Relaxed structures from a DFT study of a Ge vacancy near the interface of pseudomorphic Si0.5Ge0.5 on Si(001)

They can include metastable forms and reference structures, such as a clean host or a free molecule. Learned potentials proposed many of the starting structures, and made any amorphous part.

A periodic cell (Ge59Si180, charge -1, net moment 1 μB), relaxed in HSE06:
239
Lattice="12.174 0 0 0 12.174 0 0 0 33.1968" pbc="T T T"
Ge 7.914 0.598 0.698
Si 11.597 1.82 0.683
Si 3.051 3.025 0.741
Si 6.678 4.269 0.68
Ge 10.349 5.471 0.676
Ge 1.839 6.671 0.726
Si 5.47 7.97 0.695
Ge 9.122 9.164 0.709
Ge 0.635 10.311 0.71
Si 4.273 11.576 0.734
Ge 0.032 0.023 2.123
Si 3.662 1.212 2.121
Ge 7.255 2.455 2.119
Ge 11.004 3.628 2.112
Si 2.421 4.818 2.125
Ge 6.081 6.116 2.063
Ge 9.792 7.318 2.14
Si 1.237 8.498 2.137
Si 4.9 9.768 2.103
Si 8.485 10.964 2.134
Si 1.874 0.62 3.523
Si 5.452 1.792 3.532
Ge 9.131 3.044 3.536
Si 0.634 4.26 3.534
Ge 4.238 5.479 3.513
Ge 7.904 6.737 3.543
Si 11.643 7.879 3.528
Ge 3.069 9.151 3.521
Si 6.687 10.368 3.517
Ge 10.322 11.56 3.519
Si 0.034 6.069 4.901
Si 3.663 7.31 4.92
Si 7.288 8.576 4.91
Ge 10.996 9.7 4.915
Si 2.481 11.011 4.912
Si 6.091 12.171 4.912
Ge 9.726 1.213 5.009
Ge 1.232 2.429 4.958
Ge 4.872 3.622 4.958
Ge 8.503 4.877 4.981
Ge 1.857 6.663 6.327
Ge 5.489 7.908 6.319
Ge 9.12 9.11 6.339
Ge 0.654 10.425 6.331
Si 4.282 11.591 6.289
Si 7.851 0.619 6.351
Si 11.58 1.819 6.388
Si 3.048 3.055 6.38
Si 6.694 4.222 6.375
Ge 10.402 5.486 6.362
Si 7.264 2.417 7.74
Si 11 3.632 7.739
Ge 1.218 8.539 7.741
Ge 4.862 9.781 7.734
Si 0.013 0.034 7.786
Ge 3.677 1.208 7.753
Si 2.477 4.849 7.761
Ge 6.107 6.053 7.785
Si 9.717 7.296 7.763
Ge 8.56 11.004 7.764
Si 1.834 0.593 9.144
Ge 9.135 3.025 9.097
Si 5.489 1.867 9.175
Ge 0.641 4.242 9.169
Si 4.261 5.439 9.171
Si 7.951 6.695 9.165
Ge 11.523 7.944 9.164
Ge 3.04 9.143 9.21
Ge 6.709 10.376 9.196
Si 10.402 11.575 9.177
Si 1.293 2.381 10.539
Si 0.019 6.118 10.524
Ge 6.13 0.083 10.624
Ge 9.781 1.226 10.594
Si 4.84 3.645 10.567
Ge 8.55 4.867 10.568
Ge 3.648 7.238 10.613
Ge 7.314 8.489 10.608
Si 10.922 9.771 10.578
Si 2.412 10.998 10.56
Si 7.984 0.643 12.046
Ge 11.663 1.891 12.017
Si 3.022 3.064 11.959
Ge 6.682 4.219 11.989
Ge 10.451 5.455 11.992
Si 1.773 6.605 11.972
Si 5.471 7.865 12.003
Si 9.141 9.171 11.99
Ge 0.593 10.377 11.972
Ge 4.218 11.626 11.987
Si 1.975 4.691 13.342
Si 0.036 0.029 13.409
Si 3.687 1.312 13.374
Si 7.529 2.492 13.415
Si 11.505 3.84 13.436
Ge 9.676 7.3 13.387
Ge 1.169 8.453 13.358
Ge 4.871 9.727 13.361
Si 8.595 10.983 13.379
Ge 5.902 6.017 13.452
Si 9.454 3.171 14.739
Ge 1.823 0.798 14.804
Ge 5.58 1.891 14.773
Si 3.92 5.364 14.773
Si 7.839 6.618 14.79
Ge 3.019 9.097 14.804
Ge 6.744 10.382 14.774
Si 10.411 11.543 14.771
Ge 11.556 7.775 14.875
Ge 1.111 2.811 16.138
Ge 0.092 5.701 16.12
Si 6.104 0.027 16.189
Ge 9.806 1.246 16.152
Si 4.815 3.684 16.175
Si 8.577 4.855 16.159
Si 3.578 7.226 16.192
Ge 7.306 8.476 16.188
Si 10.971 9.722 16.179
Ge 2.42 11.026 16.191
Si 7.924 0.631 17.534
Si 6.698 4.27 17.488
Si 5.424 7.867 17.537
Si 11.614 1.86 17.592
Si 3.034 3.051 17.575
Si 10.359 5.469 17.573
Si 1.779 6.655 17.577
Si 9.161 9.133 17.562
Si 0.583 10.355 17.573
Si 4.292 11.584 17.564
Si 0.001 0.011 18.932
Si 3.652 1.224 18.924
Si 7.29 2.451 18.889
Si 10.926 3.648 18.95
Si 2.462 4.873 18.949
Si 6.102 6.074 18.9
Si 9.76 7.304 18.919
Si 1.206 8.512 18.911
Si 4.862 9.722 18.894
Si 8.528 10.969 18.898
Si 1.832 0.603 20.286
Si 5.481 1.833 20.273
Si 9.103 3.043 20.289
Si 0.608 4.26 20.28
Si 4.287 5.476 20.291
Si 7.921 6.703 20.266
Si 11.57 7.914 20.29
Si 3.037 9.13 20.266
Si 6.697 10.34 20.252
Si 10.343 11.573 20.28
Si 9.723 1.217 21.643
Si 1.217 2.434 21.639
Si 4.881 3.65 21.649
Si 8.515 4.878 21.64
Si 0.008 6.085 21.644
Si 3.665 7.311 21.633
Si 7.308 8.525 21.63
Si 10.953 9.744 21.64
Si 2.438 10.951 21.64
Si 6.089 12.169 21.622
Si 7.906 0.598 23.001
Si 11.56 1.826 22.995
Si 3.045 3.044 22.997
Si 6.7 4.264 23.009
Si 10.349 5.479 22.997
Si 1.837 6.698 22.995
Si 5.484 7.922 22.997
Si 9.13 9.13 22.998
Si 0.608 10.349 22.998
Si 4.266 11.565 22.992
Si 12.172 0.002 24.358
Si 3.657 1.218 24.354
Si 7.309 2.431 24.36
Si 10.958 3.653 24.358
Si 2.44 4.871 24.357
Si 6.088 6.093 24.361
Si 9.741 7.303 24.359
Si 1.22 8.523 24.356
Si 4.875 9.744 24.358
Si 8.521 10.952 24.363
Si 1.828 0.613 25.713
Si 5.481 1.826 25.717
Si 9.135 3.039 25.72
Si 0.611 4.266 25.716
Si 4.264 5.479 25.72
Si 7.917 6.694 25.722
Si 11.568 7.915 25.719
Si 3.046 9.134 25.714
Si 6.697 10.345 25.723
Si 10.349 11.565 25.721
Si 6.089 0 27.078
Si 9.744 1.216 27.084
Si 1.223 2.441 27.076
Si 4.876 3.652 27.078
Si 8.525 4.865 27.081
Si 0.002 6.09 27.081
Si 3.652 7.306 27.075
Si 7.307 8.519 27.082
Si 10.959 9.74 27.082
Si 2.438 10.961 27.072
Si 7.913 0.608 28.44
Si 11.575 1.828 28.439
Si 3.049 3.048 28.438
Si 6.7 4.255 28.443
Si 10.351 5.476 28.441
Si 1.829 6.702 28.441
Si 5.478 7.906 28.434
Si 9.131 9.132 28.443
Si 0.616 10.354 28.435
Si 4.262 11.567 28.435
Si 0.018 0.005 29.8
Si 3.655 1.22 29.798
Si 7.304 2.428 29.808
Si 10.966 3.651 29.803
Si 2.445 4.876 29.8
Si 6.084 6.081 29.798
Si 9.735 7.302 29.8
Si 1.223 8.533 29.798
Si 4.872 9.735 29.787
Si 8.524 10.961 29.804
Si 11.566 7.919 31.147
Si 1.843 0.608 31.173
Si 5.47 1.829 31.169
Si 9.137 3.036 31.159
Si 0.626 4.255 31.159
Si 4.265 5.481 31.173
Si 7.903 6.695 31.16
Si 3.055 9.135 31.159
Si 6.688 10.349 31.153
Si 10.362 11.574 31.15
Si 9.775 1.222 32.522
Si 1.245 2.437 32.537
Si 4.851 3.65 32.542
Si 8.49 4.854 32.506
Si 0.012 6.091 32.489
Si 3.675 7.321 32.525
Si 7.283 8.524 32.514
Si 10.963 9.747 32.5
Si 2.48 10.96 32.532
Si 6.061 12.165 32.516

A periodic cell (Ge119Si360), relaxed in HSE06:
479
Lattice="12.174 12.174 0 -12.174 12.174 0 0 0 33.1968" pbc="T T T"
Si -0.583 1.82 0.68
Ge -1.831 5.47 0.672
Ge 1.83 6.67 0.718
Si -6.71 7.967 0.686
Si 5.463 7.969 0.687
Ge -3.059 9.16 0.704
Ge 9.115 9.166 0.703
Ge 0.629 10.307 0.702
Si -7.907 11.576 0.726
Si 4.269 11.572 0.726
Ge -4.268 12.77 0.691
Ge 7.911 12.77 0.693
Si -0.583 13.991 0.675
Si -9.133 15.196 0.736
Si 3.047 15.196 0.733
Si -5.505 16.441 0.671
Si 6.674 16.441 0.674
Ge -1.831 17.646 0.667
Ge 1.834 18.845 0.716
Ge 0.627 22.488 0.702
Ge 0.025 0.023 2.118
Ge -1.177 3.628 2.107
Si 2.406 4.816 2.114
Ge -6.096 6.114 2.053
Ge 6.069 6.113 2.051
Ge -2.387 7.316 2.136
Si 1.229 8.495 2.131
Si -7.281 9.766 2.09
Si 4.894 9.765 2.097
Si -3.698 10.96 2.125
Si 8.478 10.963 2.132
Ge 0.027 12.193 2.111
Si -8.527 13.38 2.115
Si 3.657 13.381 2.11
Ge -4.932 14.626 2.108
Ge 7.255 14.627 2.11
Ge -1.178 15.802 2.098
Si 2.418 16.991 2.11
Ge -2.389 19.495 2.13
Si 1.23 20.673 2.123
Ge -3.047 3.045 3.533
Si 0.625 4.257 3.531
Ge 4.222 5.479 3.498
Ge -4.275 6.732 3.537
Si -0.535 7.875 3.526
Ge 3.062 9.149 3.513
Ge -9.114 9.159 3.505
Si -5.496 10.359 3.507
Si 6.678 10.367 3.515
Ge -1.858 11.553 3.505
Ge 10.316 11.562 3.517
Si -10.311 12.789 3.526
Si 1.869 12.786 3.511
Si -6.737 13.962 3.519
Si 5.45 13.961 3.514
Ge -3.052 15.216 3.517
Si 0.63 16.433 3.515
Ge 4.234 17.653 3.5
Ge -4.281 18.909 3.524
Si -0.536 20.057 3.515
Si 0.028 6.064 4.901
Si 3.651 7.305 4.91
Si -4.89 8.57 4.903
Si 7.279 8.567 4.898
Ge -1.183 9.699 4.907
Si -9.708 11.003 4.915
Si 2.474 11.006 4.905
Si -6.106 12.162 4.893
Si 6.079 12.173 4.907
Ge 1.229 14.601 4.933
Ge -7.326 15.795 4.937
Ge 4.876 15.791 4.933
Si 0.03 18.243 4.877
Si 3.658 19.493 4.894
Ge -1.177 21.877 4.908
Ge 1.22 2.427 4.957
Ge -3.675 4.877 4.979
Ge -2.457 13.382 4.983
Ge 9.72 13.389 5.008
Ge -3.684 17.05 4.957
Ge 1.851 6.659 6.327
Ge -6.698 7.912 6.303
Ge 5.477 7.903 6.306
Ge -3.053 9.097 6.333
Ge 0.649 10.417 6.326
Si -7.911 11.594 6.289
Si 4.267 11.599 6.287
Si -4.34 12.781 6.31
Si 7.839 12.794 6.343
Si 3.052 15.225 6.346
Si -5.503 16.399 6.339
Ge -1.778 17.652 6.329
Ge 1.854 18.847 6.294
Ge -3.055 21.271 6.316
Ge 0.645 22.588 6.349
Si -0.601 1.814 6.395
Si 3.035 3.058 6.377
Ge -1.775 5.482 6.366
Si -0.599 13.99 6.356
Si 6.686 16.393 6.365
Si -1.18 3.627 7.746
Ge 1.204 8.53 7.743
Ge -7.323 9.782 7.726
Ge 4.852 9.781 7.716
Ge -3.63 11.002 7.73
Ge 8.55 10.986 7.731
Ge 3.651 13.396 7.75
Si -4.944 14.58 7.674
Si 7.25 14.589 7.736
Si -1.182 15.799 7.7
Si 2.498 17.034 7.7
Si -2.451 19.454 7.739
Ge 1.205 20.685 7.75
Si 0.008 0.034 7.801
Si 2.475 4.85 7.768
Si -2.454 7.289 7.773
Si 0.007 12.215 7.764
Ge -8.518 13.389 7.755
Ge -6.081 18.217 7.767
Ge 6.084 18.228 7.762
Ge -3.08 15.176 9.005
Si -4.254 6.696 9.135
Si -1.784 11.57 9.13
Ge 9.124 15.182 9.094
Ge 0.671 16.423 9.08
Si -4.222 18.858 9.123
Ge 0.636 4.247 9.178
Si 4.261 5.446 9.176
Ge -0.647 7.926 9.196
Ge -9.144 9.142 9.205
Ge 3.026 9.167 9.195
Ge -5.47 10.386 9.177
Ge 6.709 10.358 9.167
Si 10.383 11.53 9.155
Si -10.353 12.797 9.174
Si 1.796 12.807 9.152
Si -6.687 14.047 9.151
Si 5.469 14.039 9.169
Si 4.244 17.612 9.155
Ge -0.66 20.051 9.183
Ge -3.673 4.866 10.53
Si 2.383 11.03 10.54
Ge -2.42 13.403 10.518
Si 1.233 14.622 10.536
Ge -3.61 17.01 10.489
Si 0.029 18.192 10.531
Si 1.285 2.423 10.589
Si 0.03 6.095 10.574
Ge 3.662 7.277 10.593
Ge -4.873 8.496 10.579
Ge 7.334 8.473 10.573
Si -1.274 9.789 10.56
Si -9.761 11.006 10.551
Ge 6.109 12.228 10.589
Ge -6.036 12.273 10.605
Ge 9.746 13.342 10.562
Si -7.302 15.819 10.56
Si 4.796 15.813 10.559
Ge 3.633 19.408 10.607
Si -1.248 21.899 10.562
Ge 0.519 10.545 11.943
Ge -0.71 14.425 11.933
Ge -1.638 17.19 11.925
Ge 0.596 22.528 11.945
Ge -0.557 1.805 11.978
Si 3.075 3.081 11.97
Ge -1.813 5.498 11.952
Si 1.801 6.706 11.977
Si -6.703 7.865 11.979
Si 5.503 7.878 11.978
Si -3.062 9.202 11.966
Ge -7.94 11.627 11.961
Ge 4.203 11.614 11.959
Si 7.959 12.726 12.019
Si -4.181 12.848 12.023
Si 2.982 15.231 11.969
Ge -5.434 16.39 11.966
Ge 6.648 16.363 11.962
Si 1.769 18.76 11.978
Si -2.986 21.197 11.971
Ge 1.164 8.593 13.33
Ge -7.288 9.729 13.342
Ge 4.886 9.73 13.338
Ge -2.383 19.234 13.332
Ge 1.207 20.631 13.341
Ge -1.215 3.657 13.412
Si 2.432 4.894 13.364
Ge -2.531 7.34 13.366
Si 8.611 10.881 13.353
Si -3.604 11.012 13.359
Si -12.144 12.158 13.392
Si -0.113 12.437 13.36
Si 3.618 13.448 13.354
Si -8.419 13.488 13.364
Si 7.337 14.552 13.377
Si -4.527 14.709 13.418
Si 2.125 16.918 13.404
Ge -6.089 18.242 13.415
Ge 5.946 18.197 13.422
Ge -10.274 12.815 14.738
Ge 1.782 12.841 14.743
Si 0.641 4.287 14.757
Si 4.226 5.463 14.791
Si -4.339 6.642 14.784
Ge -0.667 7.968 14.797
Ge 3.043 9.096 14.785
Ge -5.433 10.392 14.764
Ge 6.751 10.365 14.764
Si 10.387 11.542 14.752
Si -1.818 11.626 14.756
Ge 5.466 14 14.771
Ge -6.51 14.077 14.762
Si 9.095 15.228 14.774
Si -2.582 15.409 14.819
Si 0.121 16.284 14.787
Si 4.03 17.56 14.783
Si -4.224 18.791 14.793
Ge -0.639 20.065 14.805
Ge 3.056 21.239 14.787
Ge 9.727 13.38 16.149
Ge 1.235 2.476 16.186
Si -3.68 4.858 16.157
Ge 0.005 6.085 16.183
Si 3.651 7.261 16.186
Ge -4.873 8.495 16.184
Ge 7.342 8.475 16.175
Si -1.235 9.823 16.172
Ge -9.719 10.951 16.194
Ge 2.414 10.974 16.184
Si -6.062 12.203 16.188
Si 6.083 12.171 16.185
Ge -2.416 13.442 16.191
Ge 1.148 14.657 16.22
Si 4.824 15.839 16.168
Si -7.275 15.858 16.171
Si -3.596 17.031 16.202
Ge -0.034 18.198 16.223
Si 3.624 19.399 16.189
Si -1.231 21.934 16.176
Si -1.865 5.462 17.543
Si 5.465 7.89 17.549
Si -5.454 16.437 17.539
Si 6.664 16.446 17.522
Si -0.614 1.83 17.562
Si 1.848 6.698 17.577
Si -6.737 7.882 17.552
Si -3.024 9.156 17.554
Si 0.573 10.356 17.575
Si -7.871 11.581 17.562
Si 4.275 11.575 17.559
Si -4.275 12.804 17.571
Si 7.885 12.777 17.558
Si -9.073 15.231 17.56
Si 3.043 15.241 17.571
Si -1.867 17.671 17.644
Si 1.831 18.843 17.584
Si -3.017 21.318 17.576
Si 0.583 22.518 17.556
Si -0.614 13.97 17.658
Si -1.234 3.652 18.914
Si 2.455 4.868 18.924
Si -2.428 7.31 18.9
Si 1.212 8.525 18.918
Si -7.307 9.731 18.906
Si 4.867 9.731 18.904
Si -3.653 10.968 18.918
Si 8.511 10.963 18.922
Si 12.166 12.175 18.916
Si -8.507 13.396 18.921
Si 3.643 13.396 18.915
Si -4.879 14.622 18.929
Si 7.283 14.621 18.895
Si -6.072 18.257 18.915
Si 6.081 18.255 18.917
Si 1.202 20.69 18.913
Si -0.001 12.15 18.98
Si -1.235 15.825 18.965
Si 2.44 17.041 18.955
Si -2.437 19.509 18.968
Si 0.608 4.258 20.265
Si 4.276 5.477 20.284
Si -4.259 6.704 20.264
Si -0.609 7.903 20.277
Si 3.042 9.135 20.274
Si -5.48 10.341 20.271
Si 6.686 10.343 20.277
Si -1.842 11.556 20.308
Si 10.34 11.573 20.28
Si -10.348 12.784 20.268
Si 1.837 12.778 20.3
Si -6.696 14.005 20.293
Si 5.47 14.01 20.274
Si -3.06 15.217 20.309
Si 9.112 15.22 20.269
Si 0.605 16.434 20.303
Si 4.269 17.654 20.298
Si -4.271 18.885 20.299
Si -0.601 20.094 20.306
Si 3.035 21.31 20.267
Si 1.212 2.434 21.629
Si -3.655 4.876 21.629
Si 0.003 6.08 21.635
Si 3.655 7.308 21.634
Si -4.868 8.521 21.636
Si -1.224 9.724 21.647
Si -9.744 10.959 21.633
Si -6.088 12.168 21.636
Si 6.08 12.177 21.63
Si 9.727 13.398 21.635
Si 3.651 19.489 21.638
Si -1.22 21.926 21.648
Si 7.293 8.53 21.655
Si 2.442 10.952 21.651
Si -2.447 13.388 21.659
Si 1.217 14.605 21.654
Si -7.304 15.829 21.652
Si 4.871 15.826 21.651
Si -3.661 17.053 21.654
Si 0.003 18.263 21.658
Si -0.615 1.83 22.992
Si 3.035 3.045 22.996
Si -1.827 5.476 22.993
Si 1.828 6.695 22.994
Si -6.696 7.917 22.997
Si 5.47 7.918 23.009
Si -3.048 9.121 23.007
Si 9.128 9.135 23.005
Si 0.605 10.344 23
Si -7.917 11.565 22.994
Si 4.265 11.567 23.005
Si -4.27 12.774 23.01
Si 7.906 12.782 22.995
Si -0.613 13.998 23.008
Si 3.043 15.219 23.008
Si -5.482 16.438 23.013
Si 6.7 16.439 23
Si -1.829 17.655 23.009
Si 1.831 18.876 23.007
Si 0.607 22.532 23.002
Si -0.005 0.008 24.359
Si -1.219 3.653 24.356
Si 2.432 4.87 24.357
Si -6.088 6.089 24.358
Si 6.082 6.091 24.368
Si -2.436 7.296 24.361
Si 1.215 8.519 24.358
Si -7.306 9.741 24.356
Si 4.868 9.742 24.366
Si -3.655 10.95 24.365
Si 8.517 10.96 24.361
Si -0.004 12.17 24.363
Si -8.526 13.393 24.353
Si 3.652 13.392 24.362
Si -4.873 14.607 24.365
Si 7.305 14.609 24.357
Si -1.219 15.827 24.366
Si 2.436 17.047 24.364
Si -2.437 19.482 24.365
Si 1.215 20.703 24.361
Si -3.043 3.041 25.718
Si 0.605 4.266 25.717
Si 4.256 5.477 25.721
Si -4.262 6.691 25.721
Si -0.611 7.912 25.72
Si -9.131 9.134 25.716
Si 3.039 9.132 25.718
Si -5.483 10.344 25.721
Si 6.695 10.347 25.723
Si -1.83 11.563 25.723
Si 10.344 11.569 25.72
Si -10.35 12.79 25.716
Si 1.824 12.785 25.718
Si -6.701 13.999 25.718
Si 5.479 14.001 25.718
Si -3.045 15.214 25.724
Si 0.608 16.441 25.722
Si 4.262 17.652 25.721
Si -4.262 18.87 25.724
Si -0.61 20.092 25.723
Si 1.218 2.442 27.076
Si -3.654 4.863 27.08
Si -0.003 6.089 27.082
Si 3.646 7.304 27.075
Si -4.872 8.518 27.078
Si 7.303 8.521 27.082
Si -1.221 9.738 27.082
Si -9.74 10.962 27.071
Si 2.432 10.959 27.075
Si -6.091 12.173 27.076
Si 6.086 12.175 27.077
Si -2.435 13.389 27.084
Si 9.739 13.392 27.083
Si 1.218 14.613 27.078
Si -7.305 15.824 27.079
Si 4.872 15.824 27.079
Si -3.654 17.04 27.082
Si -0.002 18.266 27.083
Si 3.648 19.479 27.074
Si -1.221 21.918 27.082
Si -0.604 1.829 28.438
Si 3.043 3.048 28.438
Si -1.828 5.476 28.44
Si 1.824 6.701 28.441
Si -6.7 7.906 28.432
Si 5.473 7.906 28.432
Si -3.05 9.131 28.441
Si 9.126 9.133 28.443
Si 0.609 10.353 28.435
Si -7.917 11.567 28.434
Si 4.258 11.566 28.434
Si -4.267 12.782 28.438
Si 7.909 12.783 28.438
Si -0.605 14.001 28.439
Si 3.045 15.22 28.437
Si -5.48 16.429 28.441
Si 6.696 16.427 28.442
Si -1.827 17.651 28.441
Si 1.826 18.875 28.44
Si 0.612 22.529 28.432
Si -1.214 3.651 29.8
Si 2.438 4.875 29.798
Si 6.078 6.081 29.796
Si -2.446 7.301 29.796
Si 1.217 8.532 29.796
Si -7.307 9.734 29.783
Si 4.867 9.734 29.784
Si -3.656 10.96 29.8
Si 8.519 10.962 29.801
Si -12.161 12.18 29.796
Si 0.012 12.178 29.799
Si -8.525 13.393 29.794
Si 3.651 13.392 29.796
Si -4.876 14.602 29.804
Si 7.3 14.601 29.806
Si -1.214 15.825 29.8
Si 2.44 17.048 29.797
Si 6.08 18.254 29.795
Si -2.444 19.477 29.798
Si 1.218 20.707 29.794
Si -0.615 7.918 31.143
Si -5.491 10.348 31.148
Si 6.684 10.349 31.148
Si -1.819 11.573 31.147
Si 10.358 11.575 31.145
Si -0.613 20.094 31.143
Si 0.62 4.255 31.156
Si 4.258 5.48 31.17
Si -4.276 6.694 31.156
Si -9.124 9.134 31.154
Si 3.049 9.133 31.154
Si -10.337 12.781 31.169
Si 1.838 12.779 31.169
Si -6.71 14.003 31.164
Si 5.466 14.001 31.166
Si -3.043 15.21 31.155
Si 9.133 15.209 31.156
Si 0.621 16.428 31.154
Si 4.261 17.652 31.168
Si -4.276 18.869 31.156
Si 1.237 2.436 32.532
Si -3.688 4.853 32.502
Si 0.004 6.091 32.484
Si 3.667 7.32 32.52
Si -4.896 8.522 32.508
Si 7.277 8.524 32.508
Si -1.219 9.745 32.495
Si -9.7 10.959 32.525
Si 2.475 10.957 32.526
Si -6.12 12.165 32.509
Si 6.057 12.163 32.512
Si -2.406 13.394 32.516
Si 9.771 13.394 32.517
Si 1.239 14.609 32.53
Si -7.332 15.821 32.537
Si 4.848 15.821 32.536
Si -3.691 17.027 32.501
Si 0.007 18.266 32.482
Si 3.67 19.492 32.517
Si -1.218 21.922 32.494
